Relaxed structures from a DFT study of interstitial H near the interface of monoclinic HfO2(001) on amorphous SiO2

They can include metastable forms and reference structures, such as a clean host or a free molecule. Learned potentials proposed many of the starting structures, and made any amorphous part.

A periodic cell (HHf50O178Si39, charge +1), relaxed in HSE06:
268
Lattice="11.4649 0 0 0.1224 11.5557 0 0 0 26.6217" pbc="T T T"
O 0.545 4.086 0.031
O 10.506 1.813 0.123
O 1.093 6.736 0.096
O 2.851 8.57 0.12
O 7.932 8.823 0.109
O 3.439 11.308 0.089
O 6.172 4.155 0.316
O 2.796 2.293 0.512
O 9.654 5.299 0.508
O 0.582 9.336 0.54
O 7.461 0.232 0.644
O 5.423 7.043 0.7
Hf 5.696 11.395 0.707
Hf 9.975 9.019 0.986
Hf 3.586 6.846 1.141
Hf 0.795 2.226 1.223
Hf 7.777 4.474 1.252
Hf 9.128 0.78 1.423
Hf 4.75 3.185 1.409
Hf 0.1 5.569 1.596
Hf 2.415 10.116 1.569
Hf 6.825 7.977 1.677
O 1.211 0.314 1.784
O 8.325 2.675 1.818
O 3.672 4.922 1.78
O 5.869 9.715 1.906
O 10.641 7.352 2.003
O 5.477 1.444 2.376
O 7.744 6.162 2.45
O 10.134 10.679 2.408
O 0.912 3.787 2.532
O 3.318 8.356 2.584
O 10.841 1.739 2.744
O 8.607 8.657 2.716
O 6.319 4.005 2.83
O 1.721 6.292 2.756
O 3.876 10.955 2.785
O 3.544 2.855 3.224
O 10.326 5.111 3.216
O 8.155 0.552 3.296
O 1.274 9.738 3.277
O 5.856 7.55 3.458
Hf 0.224 0.002 3.672
Hf 7.159 2.284 3.708
Hf 2.624 4.614 3.703
Hf 9.495 6.97 3.72
Hf 4.864 9.356 3.775
Hf 3.978 1.057 4.048
Hf 8.678 10.296 4.117
Hf 10.865 3.342 4.173
Hf 6.321 5.671 4.19
Hf 1.764 7.932 4.161
O 1.947 0.784 4.414
O 8.866 3.035 4.514
O 4.324 5.378 4.485
O 6.67 10.008 4.475
O 11.233 7.548 4.566
O 5.872 1.318 5.043
O 1.315 3.638 5.096
O 8.223 5.934 5.109
O 10.558 10.555 5.051
O 3.648 8.258 5.162
O 11.165 1.469 5.339
O 6.617 3.781 5.391
O 2.069 6.079 5.393
O 8.966 8.384 5.368
O 4.395 10.729 5.355
O 3.604 2.051 5.901
O 1.366 8.966 5.925
O 8.29 11.297 5.926
O 10.505 4.386 5.952
O 5.96 6.6 6.04
Hf 1.604 1.737 6.299
Hf 6.292 10.962 6.318
Hf 8.491 4.054 6.362
Hf 3.933 6.357 6.384
Hf 10.854 8.619 6.36
Hf 9.911 0.42 6.73
Hf 5.326 2.755 6.734
Hf 0.777 5.065 6.801
Hf 7.702 7.349 6.803
Hf 3.115 9.657 6.761
O 2.145 11.445 7.043
O 8.979 2.237 7.139
O 4.378 4.538 7.145
O 6.724 9.125 7.109
O 11.322 6.856 7.237
O 10.883 10.274 7.648
O 6.212 1.047 7.664
O 1.655 3.352 7.71
O 8.575 5.654 7.765
O 4.006 7.955 7.767
O 4.791 10.515 7.936
O 0.11 1.285 7.951
O 7.027 3.619 7.998
O 2.452 5.913 8.031
O 9.359 8.19 8.031
O 8.83 0.079 8.52
O 4.283 2.432 8.538
O 2.015 9.3 8.508
O 11.16 4.705 8.613
O 6.67 7.032 8.675
Hf 7.916 1.869 8.917
Hf 1.094 11.111 8.888
Hf 3.328 4.208 8.983
Hf 5.671 8.804 8.954
Hf 10.234 6.509 9.078
Hf 4.702 0.597 9.3
Hf 0.161 2.892 9.385
Hf 7.101 5.205 9.45
Hf 9.379 9.826 9.373
Hf 2.493 7.552 9.467
O 2.708 0.26 9.669
O 7.393 9.536 9.734
O 9.641 2.434 9.873
O 5.097 4.89 9.866
O 0.531 7.097 9.926
O 11.26 10.137 10.205
O 6.589 0.846 10.26
O 2.024 3.184 10.306
O 8.969 5.372 10.39
O 4.432 7.738 10.392
O 7.342 3.291 10.537
O 5.14 10.231 10.518
O 0.469 0.994 10.552
O 2.838 5.605 10.635
O 9.697 7.916 10.726
O 4.318 1.623 11.07
O 2.115 8.829 11.108
O 8.971 10.951 11.139
O 11.255 3.868 11.254
Hf 2.321 1.213 11.538
O 6.719 6.116 11.512
Hf 9.219 3.622 11.597
Hf 4.712 5.921 11.637
Hf 7.062 10.462 11.614
Hf 0.116 8.247 11.718
Hf 6.13 2.201 11.806
Hf 10.757 11.535 11.84
Hf 3.857 9.466 11.908
Hf 1.553 4.596 12.04
O 3.018 11.137 12.341
Hf 8.406 7.032 12.402
O 7.52 8.76 12.377
O 5.01 3.861 12.492
O 1.462 6.867 12.575
O 11.012 9.834 12.707
O 9.635 1.653 12.798
O 7.207 0.673 12.882
O 2.543 2.894 12.851
O 7.615 3.071 13.047
O 4.006 7.699 12.996
O 9.344 4.949 13.084
O 5.452 10.515 13.09
O 0.691 0.651 13.156
O 10.48 7.071 13.178
O 3.284 5.386 13.273
O 4.779 1.607 13.602
Si 3.998 3.116 13.551
Si 2.715 6.879 13.594
Si 8.249 1.705 13.653
O 0.463 4.776 13.652
Si 10.58 5.582 13.94
Si 5.03 0.059 14.243
O 1.598 9.822 14.269
O 8.059 6.929 14.37
Si 0.82 11.28 14.473
O 3.905 3.532 15.061
O 2.3 7.407 15.065
O 10.777 11.015 15.056
O 3.915 11.065 15.078
O 8.199 1.68 15.274
O 6.135 0.257 15.388
O 10.399 5.38 15.535
Si 1.61 8.799 15.538
O 8.96 9.099 15.56
O 1.502 0.403 15.724
Si 8.214 7.659 15.781
O 11.53 8.646 15.959
Si 10.346 9.768 16.011
Si 6.89 1.389 16.24
Si 2.892 11.126 16.308
O 6.003 2.744 16.442
O 6.76 7.861 16.43
Si 4.612 3.587 16.499
O 2.453 9.596 16.679
O 4.783 5.159 16.805
O 9.013 6.879 16.984
Si 10.242 5.841 17.073
O 3.531 2.968 17.512
O 10.224 10.316 17.507
O 3.397 0.323 17.576
O 0.134 6.563 17.572
O 7.203 0.778 17.7
O 4.562 7.711 17.663
Si 6.069 8.319 17.796
Si 4.183 6.155 17.938
O 6.309 9.903 17.888
O 2.602 5.994 18.108
O 10.007 4.672 18.212
Si 3.065 1.698 18.371
O 1.49 1.728 18.69
Si 7.028 11.087 18.72
Si 1.188 6.368 18.768
Si 10.057 10.59 19.073
O 6.63 7.697 19.201
O 4.925 5.682 19.292
O 10.736 0.381 19.439
O 8.463 10.695 19.38
O 1.327 7.718 19.627
O 3.959 1.735 19.699
Si 10.7 4.382 19.678
O 0.641 5.185 19.723
Si 0.374 1.478 19.839
O 10.746 9.394 19.928
O 5.948 11.402 19.876
O 11.005 2.839 19.997
Si 6.111 6.44 20.067
O 7.34 5.444 20.327
Si 0.727 8.921 20.488
O 1.818 10.129 20.453
Si 4.807 0.792 20.684
O 9.774 4.873 20.916
O 1.179 1.013 21.189
O 5.812 1.726 21.523
Si 8.31 5.014 21.539
O 5.453 6.827 21.514
Si 2.188 11.251 21.572
O 3.793 11.552 21.559
O 0.561 8.479 22.047
O 7.743 3.596 22.147
O 5.212 4.196 22.051
Si 6.252 2.995 22.383
Si 5.044 5.709 22.6
O 8.272 6.191 22.679
O 1.688 10.636 23.013
O 3.55 5.834 23.172
Si 0.735 9.353 23.388
O 6.095 2.449 23.915
O 5.993 5.858 23.899
O 10.753 9.786 23.941
Si 7.399 6.616 23.986
O 10.13 0.668 24.34
O 1.684 4.532 24.296
O 7.111 8.175 24.254
O 11.145 2.961 24.426
Si 3.185 5.024 24.511
O 8.261 10.414 24.507
O 3.556 1.418 24.6
O 1.349 8.465 24.6
O 10.738 5.512 24.744
Si 9.794 10.739 24.801
Si 4.852 2.384 24.913
O 4.189 3.86 24.945
Si 0.293 4.313 25.042
Si 11.078 1.583 25.218
O 8.169 6.04 25.293
Si 7.261 9.411 25.3
O 1.136 1.095 25.668
O 5.933 10.188 25.739
O 3.159 6.021 25.803
Si 9.705 6.225 25.762
Si 2.77 1.089 25.982
H 2.161 6.172 26.012
O 10.151 7.734 26.006
Si 1.331 8.272 26.191
O 5.237 1.811 26.391
O 9.966 10.74 26.419

A periodic cell (HHf50O178Si39, charge +1), relaxed in HSE06:
268
Lattice="11.4649 0 0 0.1224 11.5557 0 0 0 26.6217" pbc="T T T"
O 10.487 1.86 0.122
O 0.602 4.111 0.076
O 2.868 8.684 0.067
O 7.938 8.816 0.111
O 3.451 11.338 0.094
O 1.201 6.771 0.243
O 6.197 4.117 0.298
O 2.79 2.305 0.537
O 9.665 5.296 0.532
O 0.583 9.331 0.522
O 7.445 0.241 0.632
Hf 5.685 11.358 0.652
H 2.748 4.421 0.904
Hf 3.506 6.901 0.925
O 5.426 6.943 0.86
Hf 9.991 9.026 0.986
Hf 0.765 2.216 1.241
Hf 7.787 4.487 1.248
Hf 9.112 0.786 1.415
Hf 4.831 3.099 1.38
O 3.436 4.793 1.48
Hf 0.12 5.606 1.612
Hf 2.396 10.128 1.567
Hf 6.823 7.981 1.694
O 1.187 0.321 1.794
O 8.313 2.688 1.826
O 5.826 9.706 1.871
O 10.641 7.368 2.027
O 5.487 1.418 2.358
O 10.122 10.692 2.412
O 7.749 6.155 2.471
O 0.917 3.773 2.56
O 3.274 8.378 2.553
O 10.813 1.746 2.749
O 8.607 8.665 2.722
O 6.286 4.009 2.808
O 1.738 6.246 2.816
O 3.851 10.975 2.789
O 3.59 2.9 3.218
O 10.335 5.121 3.24
O 8.147 0.567 3.295
O 1.246 9.745 3.284
O 5.918 7.604 3.52
Hf 0.201 0.003 3.679
Hf 7.148 2.293 3.71
Hf 9.487 6.976 3.733
Hf 2.555 4.584 3.785
Hf 4.836 9.36 3.756
Hf 3.956 1.069 4.043
Hf 1.762 7.935 4.14
Hf 8.658 10.303 4.114
Hf 10.836 3.347 4.18
Hf 6.31 5.689 4.18
O 1.927 0.813 4.407
O 4.296 5.423 4.385
O 6.645 10.056 4.447
O 8.847 3.046 4.515
O 11.229 7.545 4.576
O 5.85 1.329 5.036
O 1.292 3.633 5.124
O 8.215 5.936 5.124
O 3.635 8.252 5.147
O 10.54 10.556 5.057
O 11.147 1.469 5.346
O 4.37 10.73 5.348
O 6.597 3.788 5.378
O 2.058 6.057 5.42
O 8.953 8.388 5.37
O 3.581 2.054 5.898
O 1.36 8.959 5.922
O 8.272 11.296 5.93
O 10.489 4.379 5.969
O 5.943 6.569 6.045
Hf 1.584 1.728 6.312
Hf 6.272 10.963 6.306
Hf 8.469 4.062 6.368
Hf 3.921 6.364 6.377
Hf 10.847 8.619 6.358
Hf 9.893 0.418 6.733
Hf 5.311 2.755 6.726
Hf 0.754 5.069 6.828
Hf 7.689 7.347 6.802
Hf 3.102 9.653 6.754
O 2.127 11.438 7.038
O 8.956 2.236 7.133
O 4.339 4.53 7.111
O 6.697 9.117 7.088
O 11.309 6.86 7.25
O 6.196 1.046 7.657
O 1.635 3.347 7.721
O 10.871 10.271 7.651
O 8.562 5.652 7.777
O 3.994 7.949 7.755
O 4.776 10.513 7.931
O 0.096 1.28 7.954
O 7.005 3.623 7.99
O 2.441 5.912 8.042
O 9.34 8.189 8.029
O 8.82 0.081 8.523
O 4.272 2.433 8.532
O 2.008 9.298 8.509
O 11.146 4.708 8.631
O 6.658 7.034 8.673
Hf 7.9 1.871 8.912
Hf 5.658 8.805 8.947
Hf 1.081 11.106 8.89
Hf 3.314 4.205 8.981
Hf 10.217 6.515 9.088
Hf 4.691 0.596 9.294
Hf 0.149 2.888 9.392
Hf 9.37 9.825 9.372
Hf 7.088 5.207 9.453
Hf 2.48 7.55 9.468
O 2.695 0.264 9.661
O 7.38 9.539 9.72
O 9.626 2.438 9.867
O 5.083 4.893 9.854
O 0.52 7.094 9.932
O 11.252 10.134 10.207
O 6.579 0.844 10.254
O 2.016 3.183 10.307
O 8.956 5.378 10.403
O 4.42 7.739 10.384
O 7.328 3.291 10.532
O 5.129 10.229 10.512
O 0.457 0.991 10.553
O 2.828 5.602 10.639
O 9.687 7.919 10.723
O 4.308 1.622 11.064
O 2.106 8.824 11.111
O 8.963 10.944 11.139
O 11.245 3.858 11.259
Hf 2.311 1.21 11.536
O 6.705 6.109 11.506
Hf 9.208 3.617 11.597
Hf 4.698 5.917 11.636
Hf 7.053 10.455 11.608
Hf 0.11 8.241 11.723
Hf 6.119 2.196 11.802
Hf 10.749 11.527 11.844
Hf 3.851 9.461 11.905
Hf 1.546 4.59 12.043
O 3.013 11.133 12.331
Hf 8.399 7.022 12.393
O 7.505 8.748 12.362
O 5.001 3.858 12.487
O 1.457 6.864 12.583
O 11.003 9.826 12.711
O 9.626 1.647 12.794
O 7.198 0.667 12.877
O 2.536 2.889 12.85
O 7.605 3.064 13.041
O 4.004 7.689 12.989
O 9.336 4.936 13.089
O 5.448 10.51 13.084
O 0.689 0.647 13.153
O 10.473 7.058 13.167
O 3.277 5.379 13.277
Si 3.991 3.111 13.549
O 4.775 1.602 13.594
Si 8.241 1.698 13.649
Si 2.713 6.874 13.597
O 0.457 4.769 13.653
Si 10.573 5.572 13.941
Si 5.03 0.055 14.238
O 1.6 9.822 14.268
O 8.065 6.92 14.362
Si 0.825 11.281 14.474
O 3.895 3.517 15.062
O 2.308 7.409 15.068
O 10.783 11.016 15.057
O 3.915 11.057 15.069
O 8.196 1.676 15.269
O 6.133 0.256 15.384
O 10.399 5.375 15.537
Si 1.615 8.8 15.54
O 8.97 9.094 15.537
O 1.51 0.407 15.721
Si 8.226 7.655 15.771
O 11.536 8.644 15.958
Si 10.35 9.764 16.005
Si 6.888 1.389 16.238
Si 2.9 11.128 16.306
O 6.003 2.744 16.434
O 6.769 7.861 16.411
Si 4.611 3.587 16.496
O 2.457 9.6 16.68
O 4.779 5.162 16.784
O 9.028 6.884 16.978
Si 10.253 5.839 17.076
O 3.539 2.972 17.521
O 10.213 10.308 17.5
O 3.417 0.327 17.566
O 0.154 6.551 17.568
O 7.202 0.779 17.698
O 4.581 7.712 17.662
Si 6.09 8.318 17.784
Si 4.206 6.154 17.934
O 6.324 9.902 17.875
O 2.627 6 18.124
O 10.015 4.671 18.215
Si 3.081 1.694 18.374
O 1.507 1.708 18.693
Si 7.034 11.085 18.717
Si 1.203 6.356 18.772
Si 10.06 10.581 19.067
O 6.675 7.69 19.174
O 4.979 5.671 19.267
O 10.751 0.363 19.431
O 8.468 10.699 19.379
O 1.319 7.7 19.642
O 3.974 1.727 19.701
Si 10.719 4.364 19.675
O 0.663 5.159 19.711
Si 0.388 1.459 19.839
O 10.744 9.379 19.916
O 5.951 11.388 19.872
O 11.016 2.819 19.984
Si 6.16 6.435 20.046
O 7.391 5.444 20.317
Si 0.719 8.909 20.494
O 1.818 10.109 20.459
Si 4.817 0.78 20.687
O 9.807 4.847 20.924
O 1.184 0.991 21.194
O 5.827 1.706 21.529
Si 8.341 4.995 21.54
O 5.502 6.833 21.484
Si 2.197 11.23 21.577
O 3.801 11.537 21.556
O 5.234 4.2 21.983
O 7.755 3.581 22.14
O 0.529 8.483 22.053
Si 6.252 2.999 22.364
Si 5.062 5.707 22.553
O 8.321 6.164 22.689
O 1.713 10.609 23.021
O 3.572 5.841 23.101
Si 0.738 9.342 23.399
O 6.054 2.492 23.904
O 6.022 5.828 23.854
Si 7.422 6.586 23.978
O 10.778 9.831 23.966
O 7.154 8.15 24.244
O 10.126 0.718 24.356
O 11.259 3.001 24.447
O 1.745 4.688 24.372
O 8.282 10.414 24.511
O 3.517 1.466 24.6
Si 3.25 5.207 24.556
O 1.317 8.412 24.594
O 10.753 5.513 24.781
Si 9.807 10.777 24.812
Si 4.807 2.451 24.898
O 4.154 3.917 24.98
Si 0.373 4.371 25.079
Si 11.091 1.628 25.225
O 8.173 6.02 25.308
Si 7.291 9.389 25.285
O 1.123 1.092 25.714
O 3.454 6.27 25.699
O 5.945 10.152 25.705
Si 9.708 6.214 25.781
Si 2.763 1.113 25.99
O 10.166 7.718 26.032
Si 1.351 8.243 26.186
O 5.222 1.807 26.36
O 9.964 10.771 26.434

A periodic cell (HHf50O178Si39, net moment 1 μB), relaxed in HSE06:
268
Lattice="11.4649 0 0 0.1224 11.5557 0 0 0 26.6217" pbc="T T T"
O 0.533 4.064 0.04
O 10.552 1.768 0.07
O 2.875 8.641 0.066
O 7.93 8.85 0.103
O 3.409 11.386 0.093
O 1.183 6.736 0.19
O 6.16 4.165 0.309
O 9.651 5.297 0.547
O 0.589 9.31 0.501
O 7.461 0.28 0.613
H 3.092 1.437 0.649
O 5.44 7.056 0.75
Hf 5.696 11.448 0.698
O 2.851 2.347 0.921
Hf 3.538 6.776 0.937
Hf 9.994 9.021 0.967
Hf 0.809 2.228 1.218
Hf 7.766 4.502 1.245
Hf 9.139 0.806 1.393
Hf 4.77 3.238 1.454
Hf 0.143 5.588 1.585
Hf 2.4 10.096 1.562
Hf 6.819 8.006 1.675
O 1.173 0.296 1.766
O 8.332 2.697 1.8
O 3.644 4.931 1.811
O 5.868 9.754 1.895
O 10.639 7.36 1.997
O 5.502 1.46 2.385
O 10.135 10.704 2.383
O 0.934 3.783 2.549
O 7.751 6.189 2.455
O 3.289 8.377 2.563
O 10.835 1.765 2.723
O 8.626 8.682 2.713
O 6.35 4.041 2.836
O 1.684 6.293 2.812
O 3.863 10.996 2.754
O 10.345 5.129 3.231
O 8.165 0.574 3.28
O 1.256 9.75 3.279
O 3.701 2.946 3.4
O 5.901 7.606 3.495
Hf 0.22 0.017 3.647
Hf 7.164 2.299 3.698
Hf 2.64 4.644 3.722
Hf 9.505 6.981 3.703
Hf 4.843 9.37 3.736
Hf 3.989 1.073 4.053
Hf 1.779 7.94 4.133
Hf 8.673 10.313 4.094
Hf 10.877 3.365 4.156
Hf 6.329 5.714 4.182
O 1.945 0.834 4.386
O 8.873 3.052 4.507
O 4.335 5.458 4.487
O 6.662 10.049 4.458
O 11.234 7.571 4.562
O 10.552 10.566 5.038
O 5.886 1.328 5.052
O 1.32 3.647 5.115
O 8.231 5.947 5.115
O 3.652 8.27 5.158
O 11.16 1.476 5.329
O 4.384 10.738 5.338
O 6.616 3.793 5.39
O 2.075 6.087 5.414
O 8.963 8.399 5.369
O 1.371 8.971 5.923
O 8.29 11.309 5.922
O 3.611 1.995 5.96
O 10.51 4.393 5.957
O 5.973 6.606 6.062
Hf 1.601 1.748 6.288
Hf 8.493 4.068 6.344
Hf 10.861 8.629 6.34
Hf 6.291 10.976 6.294
Hf 3.943 6.375 6.379
Hf 9.911 0.43 6.707
Hf 5.33 2.763 6.725
Hf 3.113 9.667 6.743
Hf 0.782 5.074 6.794
Hf 7.714 7.364 6.793
O 2.119 11.441 7.025
O 8.974 2.245 7.131
O 4.36 4.538 7.131
O 6.725 9.138 7.105
O 11.319 6.864 7.235
O 10.881 10.287 7.639
O 6.217 1.057 7.665
O 1.659 3.36 7.719
O 8.578 5.666 7.767
O 4.008 7.972 7.768
O 0.108 1.3 7.946
O 4.789 10.531 7.925
O 7.029 3.635 7.993
O 2.455 5.928 8.04
O 9.362 8.201 8.036
O 8.832 0.089 8.516
O 2.017 9.311 8.509
O 4.309 2.455 8.56
O 11.162 4.714 8.619
O 6.676 7.048 8.683
Hf 7.914 1.878 8.9
Hf 5.672 8.816 8.938
Hf 1.089 11.118 8.87
Hf 3.327 4.216 8.975
Hf 10.234 6.517 9.069
Hf 4.707 0.606 9.284
Hf 0.164 2.9 9.376
Hf 7.104 5.215 9.434
Hf 9.379 9.842 9.357
Hf 2.491 7.562 9.455
O 2.707 0.278 9.651
O 7.395 9.545 9.731
O 9.641 2.443 9.867
O 5.097 4.912 9.857
O 0.53 7.107 9.923
O 11.257 10.141 10.198
O 6.592 0.849 10.256
O 2.025 3.188 10.309
O 8.965 5.375 10.387
O 4.428 7.747 10.391
O 0.468 0.998 10.548
O 7.337 3.296 10.53
O 5.138 10.236 10.509
O 2.834 5.606 10.638
O 9.696 7.91 10.738
O 4.32 1.616 11.074
O 2.109 8.83 11.111
O 8.972 10.954 11.139
O 11.254 3.873 11.254
Hf 2.323 1.216 11.524
O 6.717 6.124 11.516
Hf 9.216 3.626 11.581
Hf 4.711 5.93 11.625
Hf 7.062 10.463 11.604
Hf 0.112 8.244 11.716
Hf 6.13 2.203 11.793
Hf 10.759 11.534 11.831
Hf 3.853 9.466 11.895
Hf 1.552 4.596 12.035
O 3.009 11.136 12.332
Hf 8.405 7.034 12.395
O 7.52 8.764 12.381
O 5.008 3.862 12.483
O 1.457 6.866 12.575
O 11.017 9.835 12.705
O 9.634 1.65 12.794
O 7.202 0.672 12.877
O 2.541 2.893 12.85
O 7.614 3.07 13.04
O 4 7.708 12.998
O 9.34 4.95 13.073
O 5.444 10.513 13.084
O 0.684 0.65 13.16
O 10.476 7.071 13.197
O 3.285 5.389 13.271
Si 3.998 3.117 13.541
O 4.779 1.609 13.602
Si 8.247 1.703 13.642
Si 2.713 6.88 13.59
O 0.463 4.777 13.656
Si 10.573 5.572 13.939
Si 5.023 0.059 14.233
O 1.593 9.816 14.273
O 8.042 6.915 14.37
Si 0.811 11.272 14.47
O 3.908 3.535 15.054
O 2.298 7.401 15.066
O 10.77 11.003 15.058
O 3.907 11.078 15.076
O 8.195 1.674 15.265
O 6.132 0.242 15.379
O 10.362 5.332 15.531
Si 1.609 8.792 15.54
O 8.955 9.083 15.542
O 1.488 0.392 15.73
Si 8.211 7.644 15.778
O 11.531 8.639 15.972
Si 10.337 9.752 16.003
Si 6.888 1.376 16.227
Si 2.885 11.122 16.307
O 5.999 2.728 16.437
Si 4.611 3.576 16.492
O 6.765 7.844 16.45
O 2.46 9.588 16.677
O 4.786 5.143 16.814
O 9.029 6.877 16.978
Si 10.231 5.808 17.067
O 3.526 2.953 17.5
O 0.156 6.489 17.531
O 10.188 10.297 17.498
O 3.386 0.313 17.583
O 7.2 0.759 17.686
O 4.563 7.685 17.684
Si 6.071 8.295 17.818
O 6.295 9.883 17.903
Si 4.192 6.126 17.961
O 2.614 5.95 18.144
O 9.969 4.67 18.233
Si 3.056 1.693 18.371
O 1.477 1.73 18.675
Si 7.014 11.081 18.716
Si 1.179 6.32 18.759
Si 10.033 10.573 19.063
O 6.634 7.675 19.221
O 4.952 5.65 19.302
O 10.726 0.359 19.41
O 8.444 10.69 19.383
O 1.285 7.689 19.588
O 3.943 1.74 19.704
Si 10.663 4.365 19.699
O 0.609 5.161 19.729
Si 0.355 1.464 19.815
O 10.709 9.369 19.915
O 5.936 11.42 19.864
O 10.974 2.815 19.982
Si 6.118 6.42 20.1
O 7.352 5.437 20.374
O 1.781 10.09 20.396
Si 0.69 8.884 20.462
Si 4.788 0.788 20.688
O 9.753 4.828 20.958
O 1.161 0.981 21.156
O 5.442 6.813 21.53
Si 2.16 11.207 21.511
O 3.763 11.501 21.505
O 5.773 1.695 21.572
Si 8.291 4.978 21.604
O 5.206 4.184 22.014
O 0.535 8.435 22.016
O 7.711 3.558 22.193
Si 6.203 2.978 22.433
Si 5.009 5.68 22.604
O 8.259 6.147 22.751
O 1.654 10.584 22.947
O 3.515 5.786 23.134
Si 0.706 9.292 23.372
O 5.962 5.807 23.905
O 10.736 9.767 23.91
O 5.995 2.479 23.963
Si 7.351 6.586 24.04
O 10.133 0.659 24.293
O 1.6 4.759 24.318
O 7.069 8.154 24.277
O 3.635 1.145 24.413
O 11.22 2.952 24.402
O 8.252 10.394 24.474
Si 3.144 5.092 24.558
O 1.318 8.404 24.575
O 10.62 5.447 24.76
Si 9.784 10.736 24.77
Si 4.697 2.299 24.908
O 3.899 3.691 24.885
Si 0.275 4.335 25.056
Si 2.619 0.175 25.236
Si 11.12 1.557 25.161
Si 7.246 9.416 25.297
O 8.099 6.038 25.376
O 1.186 1.044 25.544
O 3.464 6.071 25.749
O 5.927 10.221 25.726
Si 9.657 6.205 25.797
O 10.136 7.707 26.008
Si 1.371 8.218 26.178
O 5.126 1.821 26.404
O 9.962 10.733 26.384
